Relaxed surfaces of LaNi4Ga6 (P-6m2)

Miller indices refer to the conventional cell with roughly a = 7.0 Å, c = 4.0 Å. A slab's termination, or an adsorbate's site, needn't be the most stable one. Unless it was free, the lattice is the bulk crystal's, which may come from another functional.

A (20-21) slab with H added as an adsorbate (Ga24HLa4Ni16), relaxed in r2SCAN with the first 22 atoms held:
45
Lattice="6.9179 0 0 3.459 9.9647 0 0 0 24.4504" pbc="T T F"
Ga 3.459 9.935 6.68
Ni 6.918 2.402 6.751
Ga 5.562 4.422 7.07
Ga 8.274 4.422 7.07
Ga 6.918 7.167 7.084
La 3.459 6.756 7.374
Ga 2.117 1.666 7.533
Ga 4.801 1.666 7.533
Ni 5.61 9.178 7.575
Ni 8.226 9.178 7.575
Ni 3.459 3.67 8.139
Ga 6.918 3.039 9.033
Ni 6.918 5.606 8.997
Ga 3.459 0.25 9.429
Ga 5.545 7.65 9.527
Ga 8.29 7.65 9.527
La 0 0 9.762
Ni 2.198 2.354 9.944
Ni 4.72 2.354 9.944
Ga 2.089 4.857 9.928
Ga 4.829 4.857 9.928
Ni 3.459 6.848 10.593
Ni 6.917 8.749 11.356
Ga 6.924 6.197 11.456
Ga 3.462 3.424 11.842
Ga 4.818 0.812 11.908
Ga 2.144 0.854 11.868
La 6.897 3.158 12.195
Ga 4.863 7.956 12.281
Ga 8.992 7.971 12.314
Ni 2.206 5.492 12.354
Ni 4.705 5.508 12.358
Ni 3.494 9.958 12.758
Ni 3.565 1.96 13.755
Ga 6.88 9.458 14.074
Ga 2.184 3.974 14.385
Ga 4.74 4.035 14.425
Ga 3.449 6.517 14.355
Ga 1.411 1.146 14.517
Ni 4.652 8.642 14.534
La 6.945 6.413 14.552
Ni 9.127 8.63 14.624
Ga 5.651 1.033 14.673
Ni 6.905 3.066 14.863
H 9.166 9.581 15.869

A (20-21) slab with CO added as an adsorbate (CGa24La4Ni16O), relaxed in r2SCAN with the first 22 atoms held:
46
Lattice="6.9179 0 0 3.459 9.9647 0 0 0 24.4504" pbc="T T F"
Ga 3.459 9.935 6.68
Ni 6.918 2.402 6.751
Ga 5.562 4.422 7.07
Ga 8.274 4.422 7.07
Ga 6.918 7.167 7.084
La 3.459 6.756 7.374
Ga 2.117 1.666 7.533
Ga 4.801 1.666 7.533
Ni 5.61 9.178 7.575
Ni 8.226 9.178 7.575
Ni 3.459 3.67 8.139
Ga 6.918 3.039 9.033
Ni 6.918 5.606 8.997
Ga 3.459 0.25 9.429
Ga 5.545 7.65 9.527
Ga 8.29 7.65 9.527
La 0 0 9.762
Ni 2.198 2.354 9.944
Ni 4.72 2.354 9.944
Ga 2.089 4.857 9.928
Ga 4.829 4.857 9.928
Ni 3.459 6.848 10.593
Ni 6.949 8.76 11.367
Ga 6.955 6.211 11.483
Ga 3.475 3.429 11.847
Ga 2.109 0.823 11.891
Ga 4.806 0.86 11.886
La 6.958 3.178 12.19
Ga 4.863 7.96 12.217
Ni 4.752 5.485 12.324
Ni 2.235 5.51 12.354
Ga 8.988 7.964 12.365
Ni 10.355 9.918 12.821
Ni 3.446 1.961 13.753
Ga 6.975 9.464 14.057
Ga 3.544 6.481 14.264
Ga 2.224 4.028 14.408
Ga 4.779 3.964 14.414
Ni 4.788 8.581 14.47
Ga 1.343 1.043 14.583
Ga 5.593 1.135 14.552
La 6.909 6.381 14.645
Ni 9.25 8.642 14.741
Ni 6.981 3.072 14.868
C 8.65 8.06 16.244
O 8.053 7.456 17.054

A (20-21) slab with CO added as an adsorbate (CGa24La4Ni16O), relaxed in r2SCAN with the first 22 atoms held:
46
Lattice="6.9179 0 0 3.459 9.9647 0 0 0 24.4504" pbc="T T F"
Ga 3.459 9.935 6.68
Ni 6.918 2.402 6.751
Ga 5.562 4.422 7.07
Ga 8.274 4.422 7.07
Ga 6.918 7.167 7.084
La 3.459 6.756 7.374
Ga 2.117 1.666 7.533
Ga 4.801 1.666 7.533
Ni 5.61 9.178 7.575
Ni 8.226 9.178 7.575
Ni 3.459 3.67 8.139
Ga 6.918 3.039 9.033
Ni 6.918 5.606 8.997
Ga 3.459 0.25 9.429
Ga 5.545 7.65 9.527
Ga 8.29 7.65 9.527
La 0 0 9.762
Ni 2.198 2.354 9.944
Ni 4.72 2.354 9.944
Ga 2.089 4.857 9.928
Ga 4.829 4.857 9.928
Ni 3.459 6.848 10.593
Ni 6.918 8.733 11.329
Ga 6.918 6.208 11.461
Ga 3.459 3.428 11.842
Ga 2.143 0.811 11.906
Ga 4.775 0.811 11.906
La 6.918 3.154 12.182
Ni 2.198 5.503 12.327
Ni 4.72 5.503 12.327
Ga 4.87 7.981 12.338
Ga 8.966 7.981 12.338
Ni 3.459 9.935 12.742
Ni 3.459 1.958 13.751
Ga 3.459 6.463 14.233
Ga 2.177 4 14.397
Ga 4.741 4 14.397
Ga 1.335 1.111 14.529
Ga 5.583 1.111 14.529
La 6.918 6.405 14.553
Ga 6.918 9.51 14.619
Ni 4.64 8.65 14.711
Ni 9.196 8.65 14.711
Ni 6.918 3.085 14.848
C 3.459 8.697 16.184
O 3.459 8.668 17.352
